Relaxed point defects in Zr3C2N (P-3m1)

Each is one defect in a periodic cell, named by the atoms that it adds and removes. Nearby atoms may have rearranged, and its site needn't be the most stable one. Unless it was free, the lattice is the bulk crystal's, which may come from another functional.

One interstitial C atom (C25N12Zr36), relaxed in r2SCAN with the lattice free:
73
Lattice="-3.3539 -5.6882 8.1244 -6.6069 -0.0009 -8.0838 3.4054 -5.7792 -8.1678" pbc="T T T"
Zr -3.203 -5.781 -16.244
N -3.288 -5.781 -12.122
Zr -3.241 -7.673 -10.81
Zr -4.938 -4.825 -10.756
Zr -1.601 -4.824 -10.819
C -4.904 -6.736 -9.507
C -1.568 -6.731 -9.548
C -3.244 -3.869 -9.519
Zr -4.902 -8.629 -8.12
Zr -6.572 -5.753 -8.094
Zr -3.246 -5.778 -8.127
Zr 0.087 -5.779 -8.147
Zr -4.912 -2.9 -8.118
Zr -1.576 -2.936 -8.136
C 0.087 -7.682 -6.761
C -3.255 -7.698 -6.74
C -6.621 -7.61 -6.694
C -4.921 -4.798 -6.718
C -1.602 -4.827 -6.742
C 1.672 -4.813 -6.735
C -3.221 -1.982 -6.739
C -6.58 -1.897 -6.692
C -5.331 -10.281 -6.368
Zr -3.199 -9.599 -5.488
Zr -1.583 -6.733 -5.471
Zr 1.728 -6.725 -5.463
Zr -3.259 -3.854 -5.461
Zr 0.018 -3.865 -5.457
Zr -4.921 -6.707 -5.435
Zr -6.581 -3.822 -5.431
Zr -4.913 -0.997 -5.443
Zr -6.789 -9.447 -5.268
N -1.596 -8.647 -4.114
N -3.261 -5.751 -4.085
N 0.047 -5.775 -4.079
N -6.596 -5.718 -4.056
N -1.625 -2.884 -4.07
N -4.927 -2.845 -4.076
N -4.951 -8.561 -4.013
N -8.27 -2.86 -4.025
N 1.607 -2.858 -4.025
Zr -1.6 -10.527 -2.713
Zr -3.264 -7.674 -2.718
Zr 0.043 -7.666 -2.702
Zr -6.594 -7.631 -2.667
Zr -8.265 -4.754 -2.66
Zr -4.923 -4.763 -2.705
Zr -1.622 -4.789 -2.695
Zr -3.296 -1.907 -2.678
Zr 0.03 -1.914 -2.674
C -4.859 -6.722 -1.479
C -3.265 -9.57 -1.427
C 0.071 -9.585 -1.426
C -8.252 -6.698 -1.423
C -1.608 -6.71 -1.423
C -6.572 -3.815 -1.439
C -3.28 -3.818 -1.408
C 0.028 -3.839 -1.402
C -1.645 -0.954 -1.389
Zr -6.422 -5.822 -0.119
Zr -1.635 -8.598 -0.011
Zr -3.254 -5.731 -0.02
Zr -4.944 -2.864 -0.006
Zr -1.639 -2.862 -0.005
C -7.863 -5.005 1.005
C -3.295 -7.639 1.382
C -4.906 -4.774 1.386
C -1.632 -4.763 1.386
Zr -4.934 -6.693 2.667
Zr -1.651 -6.645 2.662
Zr -3.305 -3.811 2.674
N -6.657 -5.695 4.051
N -3.322 -5.706 4.059
